Relaxed surfaces of RaAl3Si (P4/nmm)

Miller indices refer to the conventional cell with roughly a = 4.7 Å, c = 10.9 Å. A slab's termination, or an adsorbate's site, needn't be the most stable one. Unless it was free, the lattice is the bulk crystal's, which may come from another functional.

A (103) slab with AlRa5Si beyond the crystal's formula (Al22Ra12Si8), relaxed in r2SCAN:
42
Lattice="4.6818 0 0 0 17.6787 0 0 0 30.1445" pbc="T T F"
Ra 1.17 0.944 8.12
Ra 1.17 10.812 9.028
Al 3.511 2.254 10.238
Al 3.511 17.21 10.334
Ra 3.511 5.736 10.49
Si 1.17 8.186 10.721
Ra 1.17 14.522 10.678
Si 3.511 11.879 11.146
Al 1.17 3.129 11.217
Al 3.511 9.256 11.463
Al 1.17 0.401 11.565
Al 3.511 16.24 12.915
Al 1.17 7.309 13.024
Al 3.511 13.493 13.187
Si 1.17 4.727 13.359
Ra 1.17 10.852 13.535
Ra 3.511 2.077 13.699
Si 3.511 8.21 13.944
Al 1.17 17.12 14.075
Al 3.511 5.614 14.24
Al 1.17 14.406 14.35
Al 3.511 12.593 15.794
Al 1.17 3.707 15.904
Al 3.511 9.879 16.069
Si 1.17 1.111 16.201
Ra 1.17 7.244 16.446
Ra 3.511 16.148 16.61
Si 3.511 4.593 16.786
Al 1.17 13.506 16.958
Al 3.511 2.012 17.121
Al 1.17 10.759 17.23
Al 3.511 8.92 18.58
Al 1.17 0.065 18.681
Al 3.511 6.192 18.928
Si 1.17 15.12 18.999
Si 3.511 1.135 19.424
Ra 3.511 12.477 19.466
Ra 1.17 3.585 19.654
Al 1.17 9.79 19.811
Al 1.17 7.066 19.906
Ra 3.511 16.187 21.117
Ra 3.511 8.377 22.024

A (103) slab with Ra4 beyond the crystal's formula (Al24Ra12Si8), relaxed in r2SCAN:
44
Lattice="4.6818 0 0 0 17.6787 0 0 0 30.1445" pbc="T T F"
Ra 1.17 1.141 8.087
Ra 3.511 9.864 8.176
Al 3.511 17.276 10.221
Al 3.511 2.329 10.267
Al 1.17 11.077 10.283
Ra 3.511 5.823 10.539
Si 1.17 8.495 10.537
Ra 1.17 14.512 10.508
Al 1.17 3.204 11.238
Si 3.511 11.843 11.247
Al 1.17 0.45 11.507
Al 3.511 9.289 11.595
Al 3.511 16.314 12.775
Al 1.17 7.455 12.893
Al 3.511 13.56 13.196
Si 1.17 4.856 13.317
Ra 3.511 2.142 13.747
Ra 1.17 10.909 13.764
Si 3.511 8.23 13.96
Al 1.17 17.142 13.987
Al 3.511 5.667 14.218
Al 1.17 14.435 14.26
Al 1.17 3.653 15.927
Al 3.511 12.565 15.885
Si 1.17 1.091 16.184
Al 3.511 9.857 16.158
Ra 1.17 7.178 16.397
Ra 3.511 16.091 16.38
Si 3.511 4.464 16.827
Al 1.17 13.44 16.949
Al 3.511 1.866 17.251
Al 1.17 10.685 17.37
Al 1.17 0.031 18.549
Al 3.511 8.87 18.638
Al 3.511 6.117 18.907
Si 1.17 15.156 18.897
Si 3.511 0.826 19.607
Ra 1.17 3.498 19.605
Ra 3.511 12.487 19.636
Al 1.17 6.992 19.877
Al 1.17 9.723 19.923
Al 3.511 15.922 19.861
Ra 1.17 17.135 21.968
Ra 3.511 8.18 22.057

A (103) slab with Ra10Si2 beyond the crystal's formula (Al42Ra24Si16), relaxed in r2SCAN:
82
Lattice="9.3635 0 0 0 17.6787 0 0 0 30.1445" pbc="T T F"
Ra 0.902 1.196 8.275
Ra 5.891 1.192 8.271
Ra 5.742 10.731 9.049
Ra 1.055 10.769 9.044
Al 3.398 17.171 10.218
Al 3.398 2.166 10.347
Ra 3.404 5.694 10.503
Ra 8.077 5.674 10.524
Al 8.077 17.263 10.5
Ra 5.759 14.498 10.648
Si 1.058 8.151 10.739
Ra 1.034 14.512 10.666
Si 5.74 8.136 10.779
Si 3.4 11.862 11.14
Al 1.09 3.117 11.191
Al 5.711 3.099 11.196
Si 8.078 11.846 11.152
Al 3.398 9.221 11.488
Al 8.08 9.211 11.489
Al 1.156 0.394 11.579
Al 5.639 0.378 11.581
Al 3.408 16.267 12.865
Al 1.056 7.278 13.038
Al 8.063 16.172 12.973
Al 5.741 7.273 13.098
Al 8.08 13.447 13.206
Al 3.398 13.508 13.161
Si 1.075 4.702 13.357
Si 5.727 4.689 13.373
Ra 8.082 2.029 13.524
Ra 1.063 10.837 13.542
Ra 5.733 10.835 13.536
Ra 3.395 2.076 13.737
Si 3.404 8.196 13.975
Si 8.074 8.188 13.968
Al 1.059 17.105 14.071
Al 5.73 17.125 14.078
Al 3.42 5.6 14.283
Al 8.061 5.576 14.264
Al 5.743 14.411 14.335
Al 1.054 14.38 14.362
Al 3.4 12.619 15.782
Al 8.074 12.588 15.809
Al 1.033 3.721 15.862
Al 5.755 3.745 15.881
Al 3.395 9.894 16.074
Al 8.087 9.874 16.066
Si 1.049 1.124 16.17
Si 5.743 1.132 16.177
Ra 1.058 7.244 16.407
Ra 5.735 7.292 16.62
Ra 3.39 16.162 16.602
Ra 8.084 16.165 16.609
Si 3.378 4.618 16.787
Si 8.09 4.632 16.771
Al 5.737 13.552 16.939
Al 8.076 2.048 17.047
Al 1.056 13.491 16.984
Al 3.398 2.043 17.107
Al 5.754 10.828 17.171
Al 1.045 10.733 17.28
Al 3.297 8.926 18.565
Al 8.178 8.942 18.564
Al 1.055 0.099 18.657
Al 5.736 0.11 18.656
Al 8.106 6.222 18.948
Al 3.363 6.204 18.954
Si 1.054 15.137 19.004
Si 5.739 15.153 18.992
Si 3.395 1.169 19.405
Si 8.077 1.185 19.366
Ra 3.419 12.487 19.479
Ra 8.058 12.502 19.496
Ra 1.049 3.627 19.641
Ra 5.74 3.647 19.621
Al 5.74 9.737 19.644
Al 1.055 7.155 19.797
Al 1.055 9.828 19.926
Ra 3.398 16.23 21.1
Ra 8.075 16.268 21.095
Ra 3.551 8.124 21.869
Ra 7.926 8.128 21.874

A (103) slab with Ra2 beyond the crystal's formula (Al24Ra10Si8), relaxed in r2SCAN:
42
Lattice="4.6818 0 0 0 17.6787 0 0 0 30.1445" pbc="T T F"
Ra 1.17 1.117 8.06
Al 3.511 2.348 10.226
Al 3.511 17.277 10.202
Ra 3.511 5.891 10.407
Al 1.17 10.912 10.414
Ra 1.17 14.49 10.533
Si 1.17 8.459 10.58
Al 1.17 3.253 11.178
Si 3.511 11.858 11.182
Al 1.17 0.483 11.47
Al 3.511 9.279 11.544
Al 3.511 16.318 12.755
Al 1.17 7.46 12.938
Al 3.511 13.546 13.195
Si 1.17 4.874 13.287
Ra 3.511 2.188 13.705
Ra 1.17 10.894 13.814
Al 1.17 17.174 13.948
Si 3.511 8.264 13.987
Al 3.511 5.708 14.166
Al 1.17 14.454 14.243
Al 3.511 12.545 15.902
Al 1.17 3.613 15.978
Si 1.17 1.057 16.157
Al 3.511 9.825 16.197
Ra 3.511 16.106 16.33
Ra 1.17 7.132 16.439
Si 3.511 4.446 16.858
Al 1.17 13.453 16.95
Al 3.511 1.861 17.206
Al 1.17 10.682 17.39
Al 1.17 0.042 18.6
Al 3.511 8.837 18.674
Al 3.511 6.068 18.967
Si 1.17 15.141 18.963
Si 3.511 0.861 19.565
Ra 3.511 12.509 19.611
Ra 1.17 3.43 19.737
Al 3.511 16.088 19.73
Al 1.17 6.973 19.918
Al 1.17 9.722 19.942
Ra 3.511 8.204 22.085

A (103) slab with AlRa3Si beyond the crystal's formula (Al22Ra10Si8), relaxed in r2SCAN:
40
Lattice="4.6818 0 0 0 17.6787 0 0 0 30.1445" pbc="T T F"
Ra 1.17 0.914 8.151
Al 3.511 2.244 10.268
Al 3.511 17.153 10.321
Ra 3.511 5.853 10.496
Ra 1.17 14.298 10.455
Si 1.17 8.343 10.626
Al 3.511 9.422 11.197
Si 3.511 11.944 11.179
Al 1.17 3.076 11.273
Al 1.17 0.295 11.597
Al 1.17 7.37 12.906
Al 3.511 16.212 12.931
Al 3.511 13.473 13.151
Si 1.17 4.751 13.331
Ra 1.17 10.809 13.452
Ra 3.511 2.08 13.74
Si 3.511 8.173 13.93
Al 1.17 17.114 14.147
Al 3.511 5.618 14.268
Al 1.17 14.389 14.358
Al 3.511 12.61 15.786
Al 1.17 3.703 15.877
Al 3.511 9.886 15.997
Si 1.17 1.148 16.214
Ra 1.17 7.241 16.404
Ra 3.511 16.19 16.693
Si 3.511 4.57 16.814
Al 1.17 13.526 16.993
Al 3.511 1.951 17.239
Al 1.17 10.788 17.213
Al 3.511 9.025 18.548
Al 3.511 6.245 18.871
Al 1.17 17.578 18.948
Si 1.17 15.055 18.966
Si 3.511 0.977 19.518
Ra 1.17 3.468 19.649
Ra 3.511 12.702 19.689
Al 1.17 9.846 19.824
Al 1.17 7.077 19.877
Ra 3.511 8.407 21.994

A (103) slab with Al2Ra6Si2 beyond the crystal's formula (Al20Ra12Si8), relaxed in r2SCAN:
40
Lattice="4.6818 0 0 0 17.6787 0 0 0 30.1445" pbc="T T F"
Ra 1.286 1.314 8.358
Ra 1.287 10.778 9.035
Al 3.628 17.374 10.444
Ra 3.628 5.674 10.505
Ra 1.287 14.564 10.65
Si 1.287 8.155 10.735
Si 3.628 11.883 11.124
Al 1.287 3.063 11.238
Al 3.628 9.226 11.461
Al 1.287 0.378 11.656
Al 1.287 7.275 13.045
Al 3.628 16.23 12.954
Al 3.628 13.498 13.168
Si 1.287 4.7 13.372
Ra 1.287 10.845 13.5
Ra 3.628 2.042 13.639
Si 3.628 8.191 13.945
Al 1.288 17.102 14.138
Al 3.628 5.592 14.279
Al 1.287 14.389 14.365
Al 3.629 12.61 15.779
Al 1.287 3.728 15.865
Al 3.628 9.897 16.007
Si 1.287 1.129 16.2
Ra 1.288 7.278 16.505
Ra 3.628 16.154 16.645
Si 3.628 4.62 16.772
Al 1.288 13.501 16.976
Al 3.628 2.045 17.1
Al 1.287 10.769 17.191
Al 3.629 8.942 18.489
Al 1.288 0.095 18.683
Al 3.629 6.258 18.906
Si 1.288 15.116 19.02
Si 3.628 1.166 19.41
Ra 3.629 12.436 19.495
Ra 1.288 3.647 19.639
Al 1.288 9.625 19.701
Ra 3.628 16.221 21.109
Ra 3.63 8.007 21.787
